Relaxed structures: R-3m RbTmO2(0001) on Fd-3m Ge(111)

4 cells of RbTmO2(0001) on 3 of Ge(111), with [11-20] along [1-21]; the film is strained by +1.8% and +1.8% in the plane and −1.1% along its normal. The learned potential PET-MAD placed the film on the substrate, for up to three pairs of terminations. DFT then relaxed up to 6 Å on each side of the interface, with the rest of the substrate held and the rest of the film rigid, and the same atoms of each slab alone.

The interface (42 Ge, 3 H, 24 O, 12 Rb and 12 Tm atoms), relaxed in r2SCAN+rVV10:
93
Lattice="0 6.9296 0 -6.0012 -3.4648 0 0 0 57.6" pbc="T T F"
H -5.991 1.156 6.646
H -1.99 1.156 6.646
H -3.99 4.621 6.646
Ge -5.992 1.157 8.188
Ge -1.992 1.157 8.188
Ge -3.992 4.622 8.188
Ge -5.993 -1.153 8.967
Ge -3.993 2.312 8.967
Ge -1.992 5.776 8.967
Ge -5.994 -1.154 11.412
Ge -3.993 2.311 11.412
Ge -1.993 5.775 11.412
Ge -3.994 0.001 12.234
Ge -5.994 3.465 12.234
Ge -1.993 3.465 12.234
Ge -4.001 0 14.683
Ge 0 0 14.683
Ge -2 3.465 14.683
Ge -4.001 -2.31 15.5
Ge -2 1.155 15.5
Ge 0 4.62 15.5
Ge -4.001 -2.31 17.95
Ge -2 1.155 17.95
Ge 0 4.62 17.95
Ge -2 -1.155 18.767
Ge -4.001 2.31 18.767
Ge 0 2.31 18.767
Ge -2 -1.155 21.217
Ge -4.001 2.31 21.217
Ge 0 2.31 21.217
Ge -4.001 0 22.033
Ge 0 0 22.033
Ge -2 3.465 22.033
Ge -3.995 -0.004 24.487
Ge -0.006 -0.003 24.486
Ge -2.001 3.467 24.484
Ge -2.002 1.149 25.334
Ge -3.996 4.621 25.327
Ge -0.009 4.622 25.321
Ge -5.88 1.077 27.8
Ge -1.994 1.271 27.816
Ge -4.108 4.542 27.809
Ge -1.996 5.761 28.047
Ge -3.999 2.3 28.904
Ge -0.004 2.305 28.904
Rb -5.012 0.556 32.06
Rb -5.022 4.019 32.057
O -3.956 -1.179 34.014
O -3.958 2.287 34.024
O -0.84 0.551 34.111
O -0.839 4.021 34.11
Tm -2.877 0.554 35.031
Tm -2.877 4.019 35.029
Tm -5.9 -1.179 35.149
Tm -5.9 2.286 35.153
O -1.923 2.286 36.202
O -1.925 5.751 36.204
O -4.868 0.552 36.253
O -4.868 4.02 36.253
Rb -3.894 -1.179 38.298
Rb -0.893 0.553 38.298
Rb -3.894 2.286 38.298
Rb -0.893 4.018 38.298
O -5.894 -1.179 40.394
O -2.894 0.553 40.394
O -5.894 2.286 40.394
O -2.894 4.018 40.394
Tm -4.894 0.553 41.493
Tm -1.893 2.286 41.493
Tm -4.894 4.018 41.493
Tm -1.893 5.751 41.493
O -3.894 -1.179 42.592
O -0.893 0.553 42.592
O -3.894 2.286 42.592
O -0.893 4.018 42.592
Rb -5.895 -1.179 44.687
Rb -2.894 0.553 44.687
Rb -5.895 2.286 44.687
Rb -2.894 4.018 44.687
O -4.929 0.551 46.734
O -4.929 4.016 46.734
O -1.86 2.284 46.784
O -1.86 5.748 46.784
Tm -3.885 -1.182 47.858
Tm -3.885 2.283 47.858
Tm -0.91 0.55 48
Tm -0.91 4.015 48
O -2.95 0.551 48.988
O -2.95 4.016 48.988
O -5.826 -1.181 49.096
O -5.826 2.284 49.096
Rb -4.764 0.552 50.933
Rb -4.764 4.017 50.933

The strained slab of R-3m RbTmO2(0001) alone (24 O, 12 Rb and 12 Tm atoms), relaxed in r2SCAN+rVV10:
48
Lattice="0 6.9296 0 -6.0012 -3.4648 0 0 0 32" pbc="T T F"
Rb -5.02 0.55 6.688
Rb -5.021 4.017 6.688
O -3.961 -1.179 8.446
O -3.961 2.286 8.445
O -0.833 0.554 8.558
O -0.833 4.019 8.558
Tm -2.865 0.554 9.525
Tm -2.864 4.019 9.525
Tm -5.902 -1.179 9.663
Tm -5.901 2.286 9.663
O -4.856 0.553 10.719
O -1.925 2.286 10.669
O -4.856 4.018 10.719
O -1.925 5.751 10.668
Rb -3.887 -1.18 12.807
Rb -0.887 0.552 12.807
Rb -3.887 2.285 12.807
Rb -0.887 4.017 12.807
O -5.887 -1.18 14.902
O -2.887 0.552 14.902
O -5.887 2.284 14.902
O -2.887 4.017 14.902
Tm -4.887 0.552 16.001
Tm -1.887 2.284 16.001
Tm -4.887 4.017 16.001
Tm -1.887 5.749 16.001
O -3.887 -1.181 17.1
O -0.887 0.552 17.1
O -3.887 2.284 17.1
O -0.887 4.017 17.1
Rb -5.888 -1.18 19.195
Rb -2.887 0.552 19.195
Rb -5.888 2.285 19.195
Rb -2.887 4.017 19.195
O -4.922 0.55 21.242
O -4.922 4.014 21.242
O -1.853 2.282 21.293
O -1.853 5.747 21.293
Tm -3.878 -1.183 22.366
Tm -3.878 2.282 22.366
Tm -0.904 0.549 22.509
Tm -0.904 4.014 22.509
O -2.943 0.55 23.496
O -2.943 4.015 23.496
O -5.819 -1.182 23.604
O -5.819 2.283 23.604
Rb -4.757 0.551 25.441
Rb -4.757 4.016 25.441
